Relaxed structures: P63/m Ba4Ta2O9(0001) on P63/mmc K3Bi(0001)

2 cells of Ba4Ta2O9(0001) on 2 of K3Bi(0001), with [11-20] along [11-20]; the film is strained by +1.0% and +1.0% in the plane and −1.0% along its normal. The learned potential PET-MAD placed the film on the substrate, for up to three pairs of terminations. DFT then relaxed up to 6 Å on each side of the interface, with the rest of the substrate held and the rest of the film rigid, and the same atoms of each slab alone.

The interface (24 Ba, 10 Bi, 30 K, 54 O and 12 Ta atoms), relaxed in r2SCAN+rVV10:
130
Lattice="6.1286 0 0 0 10.615 0 0 0 64" pbc="T T F"
K 0.005 3.541 7.091
K 3.07 8.849 7.091
K 0.007 0.003 8.931
Bi 3.071 1.774 8.858
K 3.071 5.31 8.931
Bi 0.007 7.082 8.858
K 6.125 3.537 10.738
K 3.061 8.845 10.738
K 3.064 1.769 12.542
K 0 7.077 12.542
K 0 0 14.357
Bi 0 3.538 14.357
K 3.064 5.308 14.357
Bi 3.064 8.846 14.357
K 3.064 1.769 16.172
K 0 7.077 16.172
K 0 3.538 17.97
K 3.064 8.846 17.97
K 0 0 19.785
Bi 3.064 1.769 19.785
K 3.064 5.308 19.785
Bi 0 7.077 19.785
K 0 3.538 21.6
K 3.064 8.846 21.6
K 3.064 1.769 23.399
K 0 7.077 23.399
K 0 0 25.213
Bi 0 3.538 25.213
K 3.064 5.308 25.213
Bi 3.064 8.846 25.213
K 3.064 1.769 27.028
K 0 7.077 27.028
K 0.003 2.866 28.899
K 3.044 9.227 28.924
K 3.071 5.357 29.21
Bi 3.069 1.962 30.707
Bi 0.011 6.945 30.732
K 0.008 3.421 32.172
K 3.088 9.08 32.194
K 0.009 0.023 32.69
Ba 3.073 5.362 32.81
O 5.76 1.966 34.497
O 1.609 4.088 34.477
O 4.892 4.73 34.49
O 2.712 7.235 34.488
O 4.658 9.385 34.49
O 1.841 10.004 34.488
Ba 3.072 1.777 34.822
Ba 0.006 7.162 34.855
Ta 0.002 3.58 35.398
Ta 3.074 8.894 35.397
Ba 0.012 0.046 36.738
O 1.169 2.571 36.841
O 4.67 3.098 36.848
O 0.312 5.119 36.848
Ba 3.069 5.36 36.842
O 3.371 10.417 36.837
O 4.236 7.865 36.858
O 1.604 8.388 36.853
Ta 0.009 3.601 38.342
Ta 3.075 8.908 38.344
Ba 3.074 1.829 38.773
Ba 0.009 7.136 38.773
O 5.694 1.981 39.194
O 1.659 4.04 39.159
O 4.922 4.785 39.167
O 2.63 7.288 39.194
O 4.723 9.347 39.159
O 1.858 10.092 39.167
Ba 0.008 0.06 40.91
Ba 3.072 5.367 40.91
O 4.278 0.639 42.648
O 3.515 3.45 42.633
O 1.214 5.947 42.648
O 0.45 8.757 42.633
O 1.421 1.395 42.653
O 4.485 6.702 42.653
Ba 0.002 3.597 43.045
Ba 3.066 8.904 43.045
Ta 3.068 1.826 43.49
Ta 0.004 7.133 43.49
Ba 0 0.057 44.973
O 2.756 0.304 44.973
O 4.538 2.317 44.975
O 1.913 2.858 44.975
Ba 3.064 5.364 44.973
O 5.82 5.612 44.973
O 1.474 7.625 44.975
O 4.977 8.165 44.975
Ta 3.064 1.822 46.459
Ta 0 7.13 46.459
Ba 0.001 3.595 46.903
Ba 3.066 8.903 46.903
O 4.277 0.638 47.302
O 1.416 1.39 47.293
O 3.511 3.443 47.321
O 1.212 5.945 47.302
O 4.48 6.698 47.293
O 0.446 8.751 47.321
Ba 0.004 0.058 49.037
Ba 3.068 5.366 49.037
O 5.694 1.98 50.752
O 1.658 4.037 50.786
O 4.922 4.784 50.779
O 2.63 7.288 50.752
O 4.723 9.344 50.786
O 1.857 10.091 50.779
Ba 3.072 1.828 51.172
Ba 0.008 7.135 51.172
Ta 0.009 3.6 51.617
Ta 3.073 8.908 51.617
Ba 0.002 0.057 53.004
O 1.165 2.526 53.078
O 4.664 3.039 53.072
O 0.295 5.092 53.11
O 4.231 7.884 53.122
O 1.628 8.47 53.138
O 3.41 10.437 53.108
Ba 3.079 5.364 53.298
Ta 6.122 3.561 54.588
Ta 3.111 8.904 54.606
Ba 3.073 1.978 54.946
Ba 0.036 6.944 55.072
O 5.738 1.852 55.448
O 1.587 4.071 55.382
O 4.852 4.663 55.358
O 2.606 7.33 55.417
O 4.825 9.27 55.452
O 2.026 10.194 55.579
Ba 0.036 0.018 56.888

The strained slab of P63/m Ba4Ta2O9(0001) alone (24 Ba, 54 O and 12 Ta atoms), relaxed in r2SCAN+rVV10:
90
Lattice="6.1286 0 0 0 10.615 0 0 0 38.4" pbc="T T F"
Ba 3.124 5.307 7.29
O 5.112 4.891 8.585
O 5.665 2.023 8.744
O 1.77 3.949 8.719
O 2.678 7.146 8.736
O 4.654 9.37 8.788
O 1.793 9.973 8.819
Ba 3.104 1.626 9.132
Ba 0.011 7.283 9.255
Ta 0.052 3.589 9.561
Ta 3.062 8.861 9.589
Ba 0.021 0.048 10.897
O 1.167 2.568 11.048
O 4.691 3.165 11.028
O 0.348 5.125 11.059
O 4.229 7.835 11.098
O 1.604 8.351 11.105
O 3.367 10.396 11.069
Ba 3.062 5.37 11.191
Ta 0.007 3.598 12.547
Ta 3.076 8.912 12.569
Ba 3.074 1.828 12.999
Ba 0.009 7.136 12.999
O 5.695 1.98 13.42
O 1.659 4.039 13.385
O 4.922 4.784 13.393
O 2.63 7.288 13.42
O 4.723 9.347 13.385
O 1.858 10.092 13.393
Ba 0.008 0.059 15.136
Ba 3.073 5.367 15.136
O 4.279 0.638 16.874
O 1.421 1.394 16.879
O 3.515 3.449 16.859
O 1.214 5.946 16.874
O 4.485 6.702 16.879
O 0.451 8.757 16.859
Ba 0.002 3.596 17.271
Ba 3.066 8.904 17.271
Ta 3.068 1.826 17.716
Ta 0.004 7.133 17.716
Ba 0 0.056 19.199
O 2.756 0.304 19.199
O 4.538 2.317 19.201
O 1.913 2.857 19.201
Ba 3.064 5.364 19.199
O 5.821 5.612 19.199
O 1.474 7.624 19.201
O 4.977 8.165 19.201
Ta 3.064 1.822 20.685
Ta 0 7.129 20.685
Ba 0.002 3.595 21.129
Ba 3.066 8.902 21.129
O 4.277 0.637 21.528
O 1.416 1.39 21.519
O 3.511 3.443 21.547
O 1.213 5.945 21.528
O 4.48 6.697 21.519
O 0.447 8.75 21.547
Ba 0.004 0.058 23.263
Ba 3.069 5.365 23.263
O 5.694 1.98 24.978
O 1.658 4.036 25.012
O 4.922 4.783 25.005
O 2.63 7.287 24.978
O 4.723 9.344 25.012
O 1.858 10.091 25.005
Ba 3.072 1.827 25.398
Ba 0.008 7.135 25.398
Ta 0.009 3.599 25.843
Ta 3.073 8.907 25.843
Ba 0.002 0.056 27.23
O 1.165 2.526 27.304
O 4.664 3.038 27.298
O 0.295 5.091 27.337
O 4.231 7.883 27.348
O 3.411 10.437 27.334
O 1.628 8.469 27.364
Ba 3.079 5.364 27.524
Ta 6.122 3.56 28.814
Ta 3.111 8.904 28.832
Ba 3.073 1.977 29.172
Ba 0.036 6.943 29.298
O 1.587 4.071 29.608
O 4.852 4.663 29.584
O 2.606 7.329 29.643
O 5.738 1.851 29.674
O 4.825 9.269 29.678
O 2.026 10.194 29.805
Ba 0.036 0.017 31.114
